Relaxed structures: amorphous SiO2/HfO2 with an oxide layer of 50% Te and 50% V

Each slab has the added oxide between SiO2 below and HfO2 above. Learned potentials melted, quenched and relaxed it. DFT then relaxed only its middle, for up to 12 steps.

A slab (Hf24O114Si24Te4V4), relaxed in r2SCAN:
170
Lattice="10.5 0 0 0 10.5 0 0 0 30" pbc="T T F"
O 1.109 0.936 5.234
O 3.78 10.468 5.155
O 9.047 0.356 5.444
O 6.567 9.819 5.414
O 8.426 7.992 5.572
Si 2.573 0.771 5.915
Si 8.095 9.594 5.946
Si 10.237 1.318 6.069
O 10.096 2.97 6.079
O 6.473 6.124 6.071
Si 5.128 10.182 6.079
O 3.135 2.263 6.253
O 8.878 5.301 6.318
Si 7.968 6.648 6.428
O 5.051 3.951 6.598
O 5.435 1.147 6.761
Si 4.541 2.48 7.049
Si 9.962 4.317 7.041
O 4.681 8.892 6.964
Si 5.628 5.337 7.221
O 0.673 5.413 7.321
O 2.347 10.496 7.35
O 10.433 0.871 7.623
O 8.275 9.634 7.559
O 2.32 7.533 7.739
O 4.578 6.407 7.829
O 7.896 7.128 7.997
Si 3.906 7.888 7.978
Si 0.96 6.769 8.214
O 10.276 7.886 8.202
O 6.603 4.826 8.42
Si 1.273 0.52 8.454
O 9.624 3.639 8.488
Si 8.754 8.41 8.511
O 4.354 2.448 8.656
O 1.771 1.96 9.018
O 4.122 8.601 9.399
O 1.085 9.94 9.627
Si 3.093 2.635 9.671
O 1.212 6.296 9.751
O 2.878 4.197 9.994
Si 6.787 4.937 10.047
O 8.496 8.874 9.989
Si 9.506 3.539 10.096
O 8.308 4.581 10.461
O 9.059 2.05 10.614
Si 2.311 5.546 10.682
O 5.841 3.836 10.83
O 6.481 6.362 10.759
O 3.606 6.519 10.86
Si 3.916 8.1 10.914
O 3.301 1.791 11.046
O 0.314 3.888 10.954
Si 1.239 9.594 11.206
O 2.642 8.882 11.537
Si 8.918 8.951 11.536
O 5.28 8.418 11.732
O 0.004 8.66 11.676
O 1.166 0.508 12
Si 8.588 1.49 12.06
Si 6.47 7.347 12.057
O 8.58 10.398 12.099
O 1.812 5.484 12.244
O 7.04 1.922 12.269
Si 6.112 3.229 12.303
O 7.973 7.902 12.284
Si 2.393 1.497 12.355
O 4.749 2.71 13.046
Te 0.562 4.291 13.017
O 1.85 2.857 13.056
O 9.45 2.007 13.338
O 6.723 4.327 13.316
O 3.287 0.581 13.417
O 6.107 6.805 13.523
Si 5.926 5.393 14.277
Te 4.713 1.349 14.39
O 4.349 5.134 14.383
O 1.32 4.849 14.75
V 9.688 1.415 15.071
O 9.773 10.167 15.243
O 3.577 2.281 15.477
O 0.087 7.541 15.452
O 0.573 2.023 15.56
O 5.432 9.58 15.641
Hf 3.083 4.265 15.657
O 6.625 5.311 15.743
Te 3.446 8.039 15.656
O 8.457 2.048 16.096
O 9.434 4.621 16.147
O 8.076 8.296 16.14
V 9.698 8.715 16.344
O 2.522 6.534 16.361
O 5.009 7.307 16.439
Hf 0.424 5.748 16.643
V 6.356 8.971 16.892
O 2.985 9.362 16.927
O 4.64 4.274 16.997
O 1.945 4.333 17.343
O 7.215 10.37 17.299
V 5.995 5.617 17.408
Hf 8.715 3.44 17.608
O 10.139 7.452 17.824
O 10.043 9.852 17.807
O 6.809 7.195 17.863
O 7.33 4.864 18.271
O 4.238 1.832 18.514
O 9.815 2.014 18.529
O 5.323 9.171 18.471
O 9.963 5.032 18.553
Hf 3.446 10.461 18.707
Hf 8.414 0.435 18.842
O 7.25 2.213 18.793
Hf 3.578 3.903 18.85
O 4.859 5.634 18.838
Te 3.528 7.25 19.009
Hf 8.435 6.634 19.054
O 1.714 0.59 19.23
O 8.345 8.759 19.308
O 2.142 8.58 19.526
Hf 0.134 8.859 19.532
O 2.463 5.803 19.622
O 1.862 3.397 19.915
Hf 5.697 1.756 20.081
Hf 0.537 1.882 20.133
Hf 0.631 5.067 20.22
O 7.034 0.156 20.326
Hf 6.406 8.673 20.286
O 10.123 6.991 20.421
O 4.427 0.122 20.51
O 9.864 0.1 20.466
O 4.636 3.45 20.519
O 7.277 6.903 20.564
O 4.528 7.539 20.562
O 9.873 3.567 20.682
O 0.523 1.825 22.244
O 0.527 5.321 22.243
O 0.526 8.822 22.244
O 5.779 8.822 22.249
O 5.777 1.826 22.25
O 5.776 5.327 22.251
O 3.251 1.828 22.446
O 8.497 1.826 22.438
O 3.249 5.329 22.445
O 8.499 5.329 22.437
O 3.248 8.83 22.446
O 8.501 8.826 22.438
Hf 4.365 0.078 22.738
Hf 9.614 0.078 22.726
Hf 4.365 3.58 22.735
Hf 9.613 3.577 22.724
Hf 4.363 7.08 22.737
Hf 9.615 7.077 22.725
Hf 1.778 1.827 23.831
Hf 7.031 1.825 23.832
Hf 1.777 5.325 23.831
Hf 7.032 5.327 23.832
Hf 1.776 8.826 23.832
Hf 7.033 8.824 23.832
O 0.485 0.077 24.199
O 5.739 0.076 24.207
O 0.484 3.578 24.199
O 5.737 3.58 24.207
O 0.483 7.077 24.199
O 5.737 7.082 24.206
O 2.924 0.078 24.261
O 8.18 0.076 24.254
O 2.925 3.577 24.259
O 8.178 3.577 24.251
O 2.923 7.077 24.26
O 8.18 7.075 24.255

A slab (Hf24O114Si24Te4V4), relaxed in r2SCAN:
170
Lattice="10.5 0 0 0 10.5 0 0 0 30" pbc="T T F"
O 0.8 4.905 5.231
O 2.121 7.28 5.215
O 3.674 9.359 5.52
O 4.831 1.484 5.625
O 0.813 2.128 5.576
O 10.127 7.461 5.586
O 3.021 3.514 5.692
Si 0.868 6.426 5.799
O 6.137 9.443 5.855
Si 1.425 3.586 5.979
O 0.05 10.174 5.989
Si 4.831 10.38 6.099
Si 3.241 7.932 6.187
Si 4.372 2.923 6.38
O 5.405 4.219 6.365
O 4.287 6.705 6.371
Si 9.913 8.779 6.54
O 6.742 6.724 6.608
Si 0.687 0.964 6.726
O 8.355 8.876 6.769
Si 6.857 8.357 6.851
Si 5.452 5.758 6.978
O 1.055 6.288 7.417
O 2.126 0.716 7.469
O 1.073 3.748 7.555
O 2.691 8.242 7.704
O 4.603 10.493 7.691
O 10.264 1.556 7.95
O 4.023 2.496 7.923
O 0.096 8.623 8.002
Si 3.498 0.993 8.321
Si 1.317 7.613 8.307
O 6.269 8.581 8.337
O 5.309 5.519 8.585
Si 0.381 2.865 8.709
O 9.726 3.809 9.396
O 7.127 0.39 9.595
Si 6.646 9.326 9.677
O 1.252 7.157 9.827
O 3.549 0.709 9.906
O 1.421 2.57 9.939
O 8.044 8.58 10.085
Si 5.234 5.406 10.195
O 5.322 9.298 10.646
O 5.285 3.845 10.713
O 3.84 6.063 10.687
Si 9.217 3.751 10.939
O 6.401 6.28 10.919
O 2.621 9.022 10.897
Si 7.525 1.031 11.03
O 8.336 2.403 10.983
Si 3.887 10.011 10.974
Si 1.431 7.989 11.201
Si 8.895 8.834 11.441
Si 1.456 3.03 11.518
O 8.542 5.08 11.517
O 0.019 8.769 11.464
O 6.123 1.473 11.691
O 2.372 4.301 11.836
O 8.423 10.382 11.835
O 10.455 3.452 11.93
Si 5.539 2.937 12.058
Si 3.049 5.747 12.07
Si 7.536 6.229 12.08
O 1.919 6.899 12.297
O 8.362 7.608 12.339
O 3.866 0.065 12.492
O 1.842 1.769 12.457
O 4.218 2.619 12.95
O 6.467 3.79 13.044
Si 3.228 1.362 13.217
O 4.121 5.741 13.299
O 6.883 6.149 13.577
Te 9.32 1.44 14.114
O 7.511 1.067 14.212
Te 5.571 5.053 14.404
O 0.039 7.767 14.525
O 2.994 1.088 14.783
O 9.82 10.353 14.974
O 9.415 2.702 15.498
V 9.918 8.696 15.634
Te 6.11 0.884 15.822
O 5.777 6.493 15.817
O 6.353 2.768 16.07
O 8.343 7.987 16.128
O 3.157 7.899 16.308
O 2.914 3.19 16.442
O 5.881 9.084 16.423
V 2.812 1.616 16.521
V 6.686 7.702 16.662
O 0.558 8.907 16.914
O 7.558 0.743 17.046
O 1.229 1.137 17.032
Hf 8.154 3.016 17.011
O 4.423 0.912 17.159
O 7.938 4.898 17.298
O 1.219 6.339 17.27
V 1.997 7.847 17.378
O 6.689 7.348 18.399
O 9.106 2.168 18.611
O 2.382 9.511 18.737
Hf 0.95 0.486 18.962
O 2.76 1.644 19.007
O 6.2 1.968 18.972
O 2.645 7.098 19.047
O 9.693 7.114 18.972
O 2.592 4.52 19.068
O 9.799 4.592 19.067
Hf 8.077 5.798 19.127
O 6.168 9.901 19.103
O 9.623 10.012 19.08
Te 4.34 5.698 19.2
Hf 7.858 0.612 19.279
Hf 4.568 0.739 19.296
O 6.159 4.796 19.283
Hf 0.867 5.85 19.322
O 0.755 1.985 20.38
Hf 2.571 3.1 20.499
Hf 9.617 3.187 20.496
O 4.613 7.216 20.476
Hf 2.606 8.514 20.538
Hf 6.265 8.452 20.489
Hf 9.655 8.469 20.495
Hf 6.232 3.225 20.565
O 7.872 7.289 20.692
O 7.919 1.99 20.837
O 4.452 2.126 20.795
O 0.899 7.291 20.812
O 4.274 4.641 20.892
O 7.99 4.567 20.925
O 0.988 9.834 20.913
O 4.293 9.82 20.891
O 0.918 4.49 21.008
O 7.912 9.809 20.976
O 2.655 3.433 22.618
O 6.152 3.435 22.62
O 9.654 3.429 22.622
O 2.654 8.681 22.634
O 6.153 8.682 22.634
O 9.653 8.678 22.632
O 2.655 0.707 22.821
O 6.157 0.707 22.823
O 9.655 0.702 22.826
O 2.654 5.959 22.819
O 6.159 5.959 22.823
O 9.656 5.957 22.819
Hf 0.905 4.844 23.104
Hf 4.405 4.847 23.104
Hf 7.907 4.845 23.107
Hf 0.906 10.093 23.117
Hf 4.405 10.094 23.117
Hf 7.904 10.092 23.119
Hf 2.656 2.183 24.203
Hf 6.155 2.183 24.204
Hf 9.656 2.178 24.206
Hf 2.655 7.426 24.213
Hf 6.157 7.428 24.215
Hf 9.657 7.425 24.213
O 0.906 1.035 24.636
O 4.406 1.036 24.634
O 7.905 1.034 24.639
O 0.908 3.473 24.574
O 4.402 3.475 24.575
O 7.901 3.472 24.576
O 0.905 6.279 24.634
O 4.405 6.28 24.633
O 7.911 6.279 24.637
O 0.905 8.72 24.589
O 4.404 8.72 24.589
O 7.901 8.719 24.59

A slab (Hf24O114Si24Te4V4), relaxed in r2SCAN:
170
Lattice="10.5 0 0 0 10.5 0 0 0 30" pbc="T T F"
O 8.537 1.519 5.24
O 7.318 6.586 5.342
O 7.627 9.33 5.276
O 8.149 4.062 5.515
O 9.685 7.836 5.472
O 0.241 3.421 5.583
O 1.026 5.926 5.746
Si 9.214 2.897 5.899
O 5.529 4.662 5.887
Si 8.112 7.9 5.906
Si 7.677 0.293 5.971
O 2.837 4.144 6.134
Si 7.079 5.138 6.076
Si 0.442 7.311 6.325
O 6.146 0.677 6.404
Si 1.261 4.443 6.384
O 1.574 8.473 6.591
Si 4.309 4.074 6.812
O 4.557 2.524 7.125
O 8.451 0.153 7.388
O 9.367 2.627 7.497
O 7.882 7.853 7.527
Si 5.653 1.527 7.723
O 7.405 5.312 7.668
O 10.353 6.924 7.775
O 3.285 7.091 7.888
O 0.984 4.418 8.004
Si 2.449 8.462 7.974
O 4.376 4.827 8.247
Si 8.473 1.536 8.257
O 7.002 2.208 8.327
O 3.362 9.729 8.322
Si 7.291 6.694 8.516
O 5.745 7.101 8.665
Si 4.351 6.326 8.823
O 5.209 0.699 9.013
O 1.423 8.405 9.232
Si 0.269 7.282 9.31
Si 1.256 4.431 9.609
O 8.857 1.106 9.74
Si 4.004 10.384 9.653
O 0.928 5.978 10.014
O 7.576 6.153 10.047
O 2.737 4.032 10.204
O 9.593 7.833 10.257
O 0.113 3.572 10.368
O 3.925 6.28 10.363
O 3.182 0.905 10.589
O 4.438 9.164 10.6
O 0.696 0.666 10.68
O 5.594 4.346 10.834
Si 3.998 4.773 11.039
Si 9.641 0.744 11.085
Si 7.023 5.118 11.204
O 8.314 4.195 11.537
Si 1.959 0.912 11.645
Si 9.755 3.511 11.752
Si 9.659 8.325 11.832
O 9.2 9.876 11.797
O 9.447 1.968 12.125
Si 4.608 8.88 12.173
O 6.104 8.332 12.309
O 0.62 7.982 12.4
O 1.919 2.297 12.466
O 3.581 5.04 12.555
O 6.695 5.848 12.617
Te 2.051 6.556 12.566
O 3.424 7.846 12.687
O 8.595 7.576 12.793
O 1.931 10.259 12.772
O 0.202 4.104 12.985
Si 7.043 7.335 13.146
O 4.424 10.143 13.16
Si 1.286 3.044 13.758
V 2.929 10.007 14.233
O 2.548 3.728 14.546
O 1.82 6.42 14.47
O 6.739 7.506 14.737
O 0.426 2.249 14.858
O 2.983 0.874 14.996
O 1.395 9.125 15.121
O 4.491 5.942 15.185
O 3.961 8.643 15.182
O 5.301 3.259 15.476
V 3.94 4.293 15.473
V 5.149 7.524 15.616
Te 9.425 5.172 15.654
O 10.084 7.043 15.972
Te 1.447 7.519 16.017
O 0.536 4.441 16.295
O 7.065 1.487 16.91
Te 0.906 2.471 16.872
V 5.695 2.279 17.046
O 3.506 4.321 17.043
O 8.492 4.654 17.109
O 10.001 1.334 17.218
O 5.213 7.685 17.209
O 4.472 1.151 17.268
O 5.689 3.124 18.63
O 0.466 3.259 18.686
O 2.751 9.595 18.829
O 2.781 6.236 18.869
O 0.02 6.318 18.94
O 0.009 9.569 18.941
O 8.016 9.62 18.874
O 8.03 6.309 18.996
Hf 9.174 0.795 19.108
O 3.053 2.644 19.108
O 8.37 2.714 19.105
O 5.248 6.15 19.089
O 5.24 9.631 19.062
Hf 3.91 0.738 19.25
Hf 9.208 4.581 19.242
Hf 3.953 4.532 19.276
Hf 4.032 7.907 19.297
Hf 9.191 7.957 19.392
Hf 1.381 6.22 20.438
Hf 1.368 9.649 20.423
Hf 1.472 2.731 20.47
Hf 6.764 2.733 20.46
Hf 6.645 6.217 20.497
Hf 6.645 9.703 20.462
O 2.457 0.861 20.708
O 7.744 0.911 20.656
O 10.464 1.069 20.698
O 2.525 4.508 20.729
O 7.783 4.503 20.737
O 2.529 7.945 20.719
O 5.229 1.088 20.796
O 7.769 7.995 20.835
O 5.237 4.35 20.9
O 10.489 4.455 20.892
O 5.232 7.931 20.936
O 10.487 7.951 20.962
O 1.124 2.709 22.587
O 6.371 2.714 22.567
O 1.122 6.214 22.59
O 6.369 6.218 22.569
O 1.123 9.716 22.589
O 6.369 9.725 22.565
O 3.842 2.716 22.771
O 9.096 2.711 22.775
O 3.84 6.218 22.767
O 9.097 6.215 22.777
O 3.84 9.717 22.769
O 9.096 9.714 22.773
Hf 4.959 0.967 23.049
Hf 4.957 7.969 23.048
Hf 10.214 0.963 23.07
Hf 4.958 4.467 23.05
Hf 10.211 4.462 23.072
Hf 10.212 7.965 23.072
Hf 2.378 2.713 24.169
Hf 7.619 2.712 24.156
Hf 2.379 6.215 24.17
Hf 7.62 6.215 24.156
Hf 2.378 9.715 24.17
Hf 7.62 9.716 24.154
O 1.083 0.967 24.547
O 6.327 0.972 24.526
O 1.082 4.464 24.546
O 6.326 4.469 24.523
O 1.083 7.966 24.547
O 6.327 7.974 24.519
O 3.528 0.964 24.587
O 8.769 0.962 24.588
O 3.526 4.467 24.585
O 8.766 4.462 24.587
O 3.527 7.965 24.586
O 8.767 7.966 24.589

A slab (Hf24O114Si24Te4V4), relaxed in r2SCAN:
170
Lattice="10.5 0 0 0 10.5 0 0 0 30" pbc="T T F"
O 0.289 7.352 5.359
O 8.168 8.371 5.357
O 7.539 0.433 5.517
O 5.524 9.154 5.489
O 8.546 5.795 5.566
O 2.95 8.216 5.564
O 7.878 3.098 5.893
Si 9.219 7.242 5.891
Si 7.068 9.426 5.959
O 3.415 0.221 6.219
Si 4.06 9.236 6.218
O 9.895 1.526 6.286
O 10.325 4.081 6.264
Si 1.636 7.568 6.285
Si 8.265 1.59 6.394
O 1.94 2.366 6.412
Si 8.732 4.411 6.385
Si 0.412 2.685 6.829
O 2.099 6.208 7.058
Si 2.875 1.327 7.263
O 9.375 7.399 7.509
O 1.203 8.597 7.475
O 7.112 9.356 7.591
O 4.313 8.902 7.769
O 4.19 2.051 7.909
O 8.316 4.594 7.929
O 7.849 1.303 7.973
O 9.588 9.929 8.223
Si 10.303 8.498 8.272
O 1.874 0.763 8.453
O 0.317 2.795 8.457
O 5.764 4.244 8.458
O 3.12 4.274 8.483
Si 2.657 5.803 8.532
Si 8.041 10.284 8.558
Si 4.426 3.384 8.811
O 3.954 6.67 8.988
Si 7.24 4.413 9.122
Si 4.188 8.253 9.247
Si 1.114 1.812 9.471
O 1.334 5.817 9.452
O 10.382 8.038 9.807
O 7.614 3.171 10.127
O 7.324 5.728 10.094
O 5.545 8.493 10.101
O 2.949 8.785 10.147
O 7.575 10.152 10.095
O 2.142 2.723 10.339
O 4.716 2.958 10.335
Si 0.431 6.665 10.45
O 0.216 1.063 10.607
Si 6.239 9.697 10.928
O 5.151 0.404 11.01
O 9.774 5.759 11.073
Si 4.941 1.917 11.544
Si 8.191 5.802 11.47
O 1.433 7.145 11.616
Si 7.66 3.003 11.754
Si 2.383 3.042 11.92
Si 10.386 1.558 12.145
Te 2.371 8.763 12.087
O 8.861 2.034 12.205
O 2.889 4.573 12.24
O 6.279 2.377 12.317
O 7.887 7.097 12.328
O 3.566 2.027 12.418
O 7.907 4.483 12.368
O 6.618 9.304 12.441
O 0.909 2.769 12.535
O 3.527 7.444 12.88
O 0.188 0.398 13.2
Si 7.552 8.315 13.339
Te 2.489 5.905 13.594
O 1.046 8.513 13.581
O 8.933 9.066 13.687
Si 10.395 9.567 14.08
O 3.922 5.64 14.741
O 6.857 7.819 14.704
O 1.367 3.619 15.133
Te 10.22 4.612 15.326
O 3.029 9.749 15.306
O 8.954 0.73 15.621
O 8.873 3.388 15.742
O 0.29 9.639 15.662
O 5.929 3.739 15.783
O 9.235 6.967 15.83
O 2.057 7.193 15.841
V 1.879 9.02 16.131
V 7.721 7.41 16.272
O 3.886 2.097 16.454
Te 3.655 6.481 16.648
V 9.026 1.791 16.782
V 5.528 2.652 16.849
O 6.931 1.618 16.955
Hf 2.103 2.871 16.971
O 0.388 4.957 17.037
O 7.038 6.061 17.04
O 0.229 2.06 17.051
O 3.424 4.67 17.062
O 7.719 8.853 17.264
O 2.281 9.184 17.785
O 8.737 0.925 18.495
O 2.337 1.34 18.499
O 5.459 3.626 18.497
O 2.514 6.538 18.479
O 8.783 3.656 18.595
O 5.259 9.002 18.609
Hf 7.001 10.239 18.603
O 5.279 0.978 18.725
O 1.86 3.825 18.846
O 5.309 6.14 18.905
O 8.921 6.225 18.859
Hf 10.421 4.798 19.005
Hf 7.17 5.037 18.971
Hf 3.636 10.274 18.986
Hf 3.708 4.841 19.226
O 0.191 8.567 19.983
O 7.343 8.727 20.025
Hf 8.902 2.136 20.177
Hf 1.877 7.537 20.202
Hf 5.422 7.663 20.183
Hf 1.776 2.193 20.268
Hf 5.482 2.288 20.275
Hf 9.012 7.61 20.287
O 3.51 8.703 20.339
O 0.028 3.392 20.44
O 7.121 3.464 20.421
O 3.726 3.347 20.522
O 7.129 0.864 20.596
O 0.305 6.081 20.627
O 3.564 0.829 20.723
O 0.155 0.96 20.699
O 7.117 6.224 20.675
O 3.569 6.146 20.761
O 1.898 2.041 22.343
O 5.394 2.038 22.342
O 8.897 2.036 22.342
O 1.89 7.289 22.338
O 5.397 7.287 22.34
O 8.899 7.286 22.34
O 1.896 4.763 22.533
O 5.397 4.761 22.533
O 8.897 4.758 22.529
O 1.897 10.015 22.534
O 5.396 10.011 22.532
O 8.897 10.011 22.531
Hf 0.148 0.631 22.825
Hf 3.647 0.632 22.826
Hf 7.147 0.629 22.824
Hf 0.146 5.881 22.822
Hf 3.646 5.879 22.821
Hf 7.148 5.878 22.822
Hf 1.896 3.295 23.926
Hf 5.396 3.293 23.925
Hf 8.897 3.294 23.924
Hf 1.895 8.543 23.922
Hf 5.396 8.544 23.922
Hf 8.897 8.543 23.923
O 0.147 2.003 24.297
O 3.647 2.004 24.298
O 7.146 2.002 24.294
O 0.146 7.252 24.296
O 3.642 7.254 24.289
O 7.148 7.252 24.292
O 0.144 4.445 24.351
O 3.646 4.445 24.351
O 7.148 4.444 24.352
O 0.145 9.694 24.352
O 3.647 9.694 24.351
O 7.146 9.693 24.351

A slab (Hf24O114Si24Te4V4), relaxed in r2SCAN:
170
Lattice="10.5 0 0 0 10.5 0 0 0 30" pbc="T T F"
O 8.62 4.161 5.196
O 5.714 4.137 5.388
O 0.747 5.16 5.354
O 2.702 7.331 5.482
O 5.277 7.773 5.668
O 3.892 2.138 5.816
O 7.341 6.293 5.805
Si 7.195 4.681 5.867
Si 10.064 4.243 6.016
O 3.81 9.864 5.993
O 3.202 4.806 6.104
Si 2.022 5.938 6.071
Si 4.367 3.67 6.239
Si 3.845 8.242 6.236
O 0.061 2.708 6.365
Si 6.628 7.547 6.522
O 7.486 8.92 6.454
O 9.301 0.423 6.634
Si 3.911 0.792 6.774
Si 8.727 9.537 7.285
O 7.202 4.192 7.404
O 9.757 8.275 7.368
Si 9.943 1.676 7.489
O 9.688 4.899 7.467
O 1.394 6.51 7.454
O 2.667 0.768 7.785
O 5.21 1.019 7.77
O 4.679 3.568 7.828
O 3.847 7.892 7.84
O 6.277 7.185 8.089
Si 0.535 7.675 8.174
Si 8.517 4.153 8.324
O 8.979 2.593 8.441
O 1.433 8.998 8.418
O 0.371 0.977 8.621
O 8.257 10.079 8.736
Si 1.675 0.043 8.822
Si 5.148 2.332 8.757
Si 4.896 7.31 8.947
O 6.504 2.726 9.57
O 8.254 5.032 9.604
O 4.493 5.897 9.635
O 0.125 7.13 9.715
O 4.083 2.047 9.927
O 5.018 8.318 10.169
O 2.198 0.151 10.294
Si 8.298 10.281 10.36
O 8.236 1.31 10.861
O 9.775 9.859 10.897
Si 7.104 2.397 11.066
O 7.001 9.605 11.087
Si 7.904 5.182 11.152
Si 4.858 5.536 11.182
Si 0.04 6.795 11.323
O 6.449 5.869 11.398
Si 4.354 2.439 11.476
O 4.484 4.023 11.529
Si 5.5 9.081 11.503
O 9.144 6.024 11.733
O 4.262 10.12 11.75
Si 2.78 0.25 11.774
O 7.78 3.69 11.764
O 1.332 5.959 11.842
O 5.83 1.902 11.949
O 3.911 6.316 12.219
O 3.119 1.776 12.279
Si 0.032 9.632 12.331
O 0.019 8.028 12.38
O 1.566 10.103 12.606
O 5.545 8.326 12.902
Si 2.49 5.99 12.997
O 9.682 10.362 13.489
O 0.482 2.705 13.649
O 2.49 4.56 13.764
O 2.59 7.153 14.105
V 1.549 3.314 14.647
Hf 4.469 7.735 14.576
Te 5.563 0.082 14.691
O 5.791 6.075 14.713
O 7.51 0.822 14.861
Te 7.63 6.07 14.884
O 3.737 9.719 14.993
V 9.081 0.355 15.069
O 2.56 2.109 15.377
O 6.187 8.95 15.356
O 7.987 4.339 15.491
O 9.725 1.661 15.862
O 0.701 4.101 16.037
O 9.237 9.374 16.037
O 5.121 0.97 16.299
O 1.299 10.319 16.286
Hf 3.183 0.603 16.644
O 7.724 6.816 16.624
O 4.291 7.415 16.599
O 1.168 7.708 16.844
V 0.281 9.163 16.91
Hf 8.784 3.255 17.022
O 7.489 1.836 17.555
Te 6.233 7.417 17.748
Hf 1.537 4.159 17.887
Hf 2.857 7.556 17.993
O 2.767 2.141 18.052
O 5.736 5.702 18.224
O 10.362 2.827 18.27
O 2.995 5.553 18.276
O 3.355 9.684 18.274
O 8.242 4.388 18.54
O 0.074 9.492 18.542
O 0.397 5.478 18.716
O 7.853 9.944 18.911
V 7.215 0.998 19.027
O 7.515 7.241 19.315
O 5.502 0.761 19.378
O 4.448 7.599 19.521
O 4.423 3.514 19.613
O 1.67 7.744 19.762
Te 3.116 2.228 19.95
O 1.68 3.525 19.952
Hf 4.549 5.446 19.969
O 1.056 1.086 20.097
O 8.293 1.808 20.116
Hf 8.141 5.445 20.144
Hf 4.572 9.515 20.128
Hf 10.214 2.538 20.213
Hf 1.025 9.589 20.382
Hf 0.904 6.035 20.534
Hf 8.186 8.679 20.607
O 9.532 7.033 20.756
O 9.835 4.472 20.99
O 6.334 5.153 20.956
O 2.822 5.509 21.067
O 6.355 9.445 21.059
O 2.903 9.938 21.064
O 9.705 9.88 21.098
O 1.032 3.29 22.701
O 4.53 3.295 22.698
O 8.038 3.29 22.701
O 1.035 8.539 22.709
O 4.534 8.543 22.706
O 8.043 8.538 22.709
O 1.03 0.567 22.904
O 4.532 0.569 22.898
O 8.035 0.565 22.902
O 1.033 5.817 22.901
O 4.535 5.821 22.894
O 8.035 5.818 22.898
Hf 2.784 4.707 23.182
Hf 6.284 4.708 23.181
Hf 9.784 4.705 23.186
Hf 2.781 9.955 23.191
Hf 6.282 9.956 23.19
Hf 9.784 9.953 23.195
Hf 1.031 2.044 24.289
Hf 4.531 2.045 24.283
Hf 8.033 2.042 24.287
Hf 1.034 7.29 24.293
Hf 4.536 7.291 24.288
Hf 8.037 7.289 24.292
O 2.782 0.899 24.713
O 6.28 0.898 24.711
O 9.781 0.897 24.717
O 2.781 3.34 24.657
O 6.28 3.338 24.653
O 9.782 3.338 24.662
O 2.788 6.144 24.71
O 6.284 6.145 24.709
O 9.783 6.143 24.714
O 2.783 8.587 24.665
O 6.285 8.587 24.662
O 9.787 8.585 24.671
